Relaxed structures: Pa-3 PtP2(100) on P4mm PbTiO3(100)

1 cell of PtP2(100) on 2 of PbTiO3(100), with [010] along [011]; the film is strained by +2.3% and −3.6% in the plane and +0.4% along its normal. The learned potential PET-MAD placed the film on the substrate, for up to three pairs of terminations. DFT then relaxed up to 6 Å on each side of the interface, with the rest of the substrate held and the rest of the film rigid, and the same atoms of each slab alone.

The interface (30 O, 32 P, 10 Pb, 16 Pt and 10 Ti atoms), relaxed in r2SCAN+rVV10:
98
Lattice="3.8953 4.1329 0 -3.8953 4.1329 0 0 0 56" pbc="T T F"
O -1.95 2.581 7.59
O 1.945 2.581 7.59
Pb 0.01 3.959 7.602
Pb 0.01 8.092 7.602
Ti -1.944 2.214 9.438
Ti 1.952 2.214 9.438
O -0.002 2.579 9.47
O -1.954 4.572 9.451
O 1.941 4.572 9.451
O -0.002 6.712 9.47
O -1.951 2.558 11.442
O 1.944 2.558 11.442
Pb 0.008 4.118 11.466
Pb 0.008 8.251 11.466
Ti -1.948 2.231 13.376
Ti 1.948 2.231 13.376
O 0 2.542 13.376
O -1.948 4.576 13.376
O 1.948 4.576 13.376
O 0 6.676 13.376
Pb 0 0.016 15.324
O -1.948 2.542 15.324
O 1.948 2.542 15.324
Pb 0 4.149 15.324
Ti -1.948 2.231 17.271
Ti 1.948 2.231 17.271
O 0 2.542 17.271
O -1.948 4.576 17.271
O 1.948 4.576 17.271
O 0 6.676 17.271
Pb 0 0.016 19.219
O -1.948 2.542 19.219
O 1.948 2.542 19.219
Pb 0 4.149 19.219
O -1.956 4.579 21.115
O -0.016 6.688 21.076
Ti 1.965 2.229 21.158
Ti -1.986 2.255 21.195
O -0.013 2.535 21.251
O 1.923 4.592 21.262
Pb 0.032 0.173 23.062
O 2.085 2.359 23.111
O -2.146 2.636 23.12
Pb -0.043 4.185 23.105
O -0.059 2.357 24.646
O 2.013 4.437 24.775
Ti -1.831 2.088 25.041
Ti 2.028 2.468 25.011
O -0.095 6.403 25.386
O -2.135 4.467 25.524
P -1.949 4.266 27.116
P 0.979 3.232 27.182
Pt -1.021 2.22 27.703
Pt -0.951 6.316 27.819
P 0.07 0.178 28.259
P 1.008 5.136 28.273
P -0.966 3.159 29.939
P 2.05 2.264 29.957
Pt -2.909 4.349 30.548
Pt 0.989 4.337 30.565
P -0.963 1.4 31.201
P -0.065 6.407 31.189
P 0.975 3.466 32.785
P -2.045 4.348 32.793
Pt -0.973 2.282 33.425
Pt -0.972 6.415 33.425
P 0.101 0.215 34.057
P 0.976 5.231 34.066
P 2.048 2.281 35.66
P -0.97 3.164 35.653
Pt -2.919 4.347 36.293
Pt 0.974 4.348 36.292
P -0.973 1.398 36.932
P -0.097 6.414 36.924
P 0.975 3.466 38.521
P -2.045 4.348 38.529
Pt -0.973 2.282 39.161
Pt -0.972 6.415 39.161
P 0.101 0.215 39.793
P 0.976 5.231 39.801
P 2.048 2.281 41.396
P -0.97 3.164 41.389
Pt -2.919 4.347 42.028
Pt 0.974 4.348 42.028
P -0.973 1.398 42.668
P -0.097 6.414 42.66
P 0.971 3.458 44.259
P -2.031 4.351 44.264
Pt -0.976 2.288 44.878
Pt -0.984 6.418 44.877
P 0.087 0.217 45.492
P 0.965 5.245 45.512
P 2.043 2.276 47.209
P -0.962 3.145 47.197
Pt -2.946 4.313 47.642
Pt 0.996 4.383 47.658
P 0.003 6.4 48.336
P -0.942 1.299 48.368

The strained slab of Pa-3 PtP2(100) alone (32 P and 16 Pt atoms), relaxed in r2SCAN+rVV10:
48
Lattice="3.8953 4.1329 0 -3.8953 4.1329 0 0 0 34.56" pbc="T T F"
P 0.916 3.34 6.605
P -2.067 4.281 6.639
Pt -1.071 2.285 7.371
Pt -1.113 6.354 7.381
P 0.004 0.181 7.812
P 0.863 5.164 7.826
P 1.883 2.288 9.48
P -1.155 3.178 9.472
Pt -3.092 4.35 10.106
Pt 0.816 4.353 10.104
P -1.138 1.398 10.742
P -0.251 6.421 10.739
P 0.806 3.476 12.338
P -2.213 4.358 12.345
Pt -1.142 2.293 12.978
Pt -1.141 6.425 12.978
P -0.068 0.226 13.61
P 0.808 5.242 13.618
P 1.879 2.291 15.213
P -1.139 3.175 15.206
Pt -3.088 4.357 15.845
Pt 0.805 4.359 15.845
P -1.142 1.409 16.484
P -0.266 6.425 16.477
P 0.806 3.476 18.073
P -2.213 4.358 18.081
Pt -1.142 2.293 18.713
Pt -1.141 6.425 18.714
P -0.068 0.226 19.345
P 0.808 5.242 19.354
P 1.879 2.291 20.948
P -1.139 3.175 20.941
Pt -3.088 4.357 21.581
Pt 0.805 4.359 21.58
P -1.142 1.409 22.22
P -0.266 6.425 22.212
P 0.802 3.469 23.811
P -2.2 4.362 23.816
Pt -1.145 2.298 24.431
Pt -1.153 6.429 24.43
P -0.082 0.228 25.044
P 0.796 5.256 25.064
P -1.13 3.155 26.75
P 1.874 2.286 26.762
Pt -3.115 4.324 27.195
Pt 0.827 4.393 27.211
P -1.111 1.31 27.921
P -0.166 6.411 27.889

The interface (30 O, 32 P, 10 Pb, 16 Pt and 10 Ti atoms), relaxed in r2SCAN+rVV10:
98
Lattice="3.8953 4.1329 0 -3.8953 4.1329 0 0 0 56" pbc="T T F"
O 0.003 2.51 7.385
O 0.003 6.643 7.385
O -1.947 4.601 7.496
O 1.948 4.601 7.496
Ti -1.95 2.236 7.574
Ti 1.945 2.236 7.574
Pb 0 0.076 9.239
Pb 0 4.209 9.239
O -1.948 2.512 9.384
O 1.948 2.512 9.384
O 0.001 2.549 11.347
O -1.949 4.594 11.349
O 1.946 4.594 11.349
O 0.001 6.682 11.347
Ti -1.954 2.227 11.369
Ti 1.941 2.227 11.369
Pb 0 0.016 13.283
O -1.948 2.542 13.283
O 1.948 2.542 13.283
Pb 0 4.149 13.283
Ti -1.948 2.231 15.23
Ti 1.948 2.231 15.23
O 0 2.542 15.23
O -1.948 4.576 15.23
O 1.948 4.576 15.23
O 0 6.676 15.23
Pb 0 0.016 17.178
O -1.948 2.542 17.178
O 1.948 2.542 17.178
Pb 0 4.149 17.178
Ti -1.948 2.231 19.126
Ti 1.948 2.231 19.126
O 0 2.542 19.126
O -1.948 4.576 19.126
O 1.948 4.576 19.126
O 0 6.676 19.126
O -1.946 2.533 21.053
O 1.962 2.569 21.09
Pb 0.084 4.16 21.099
Pb 3.814 4.163 21.147
Ti -1.947 2.319 22.867
O -0.014 2.504 23.035
O 1.939 4.666 22.989
Ti 1.958 2.174 23.112
O -1.909 4.488 23.14
O 0.048 6.653 23.062
O 1.968 2.706 24.855
Pb 0.161 4.225 24.951
Pb 3.729 4.187 25.296
O 1.925 5.882 25.824
P 1.853 6.297 27.387
P -1.112 5.322 27.458
Pt -0.115 7.364 28.028
Pt -0.151 3.284 28.095
P 0.919 1.194 28.544
P 1.825 4.42 28.573
P -0.201 6.472 30.246
P -1.088 3.253 30.268
Pt -2.153 5.306 30.882
Pt 1.758 5.309 30.864
P 0.685 3.239 31.5
P 3.706 4.114 31.501
P -1.279 5.304 33.102
P 1.741 6.186 33.095
Pt -0.206 3.237 33.735
Pt -0.207 7.369 33.735
P 0.867 1.171 34.367
P 1.742 4.42 34.375
P -1.082 3.238 35.97
P -0.204 6.488 35.962
Pt -2.153 5.305 36.602
Pt 1.74 5.303 36.601
P 0.669 3.238 37.233
P 3.688 4.121 37.241
P -1.279 5.304 38.838
P 1.741 6.186 38.83
Pt -0.206 3.237 39.471
Pt -0.207 7.369 39.47
P 0.867 1.171 40.102
P 1.742 4.42 40.111
P -1.082 3.238 41.705
P -0.204 6.488 41.698
Pt -2.153 5.305 42.338
Pt 1.74 5.303 42.337
P 0.669 3.238 42.969
P 3.688 4.121 42.977
P -1.265 5.3 44.573
P 1.737 6.194 44.568
Pt -0.218 3.234 45.187
Pt -0.21 7.364 45.188
P 0.853 1.168 45.801
P 1.731 4.406 45.821
P -1.086 3.243 47.519
P -0.195 6.507 47.506
Pt -2.18 5.339 47.951
Pt 1.762 5.269 47.968
P 0.769 3.252 48.646
P 3.719 4.219 48.678
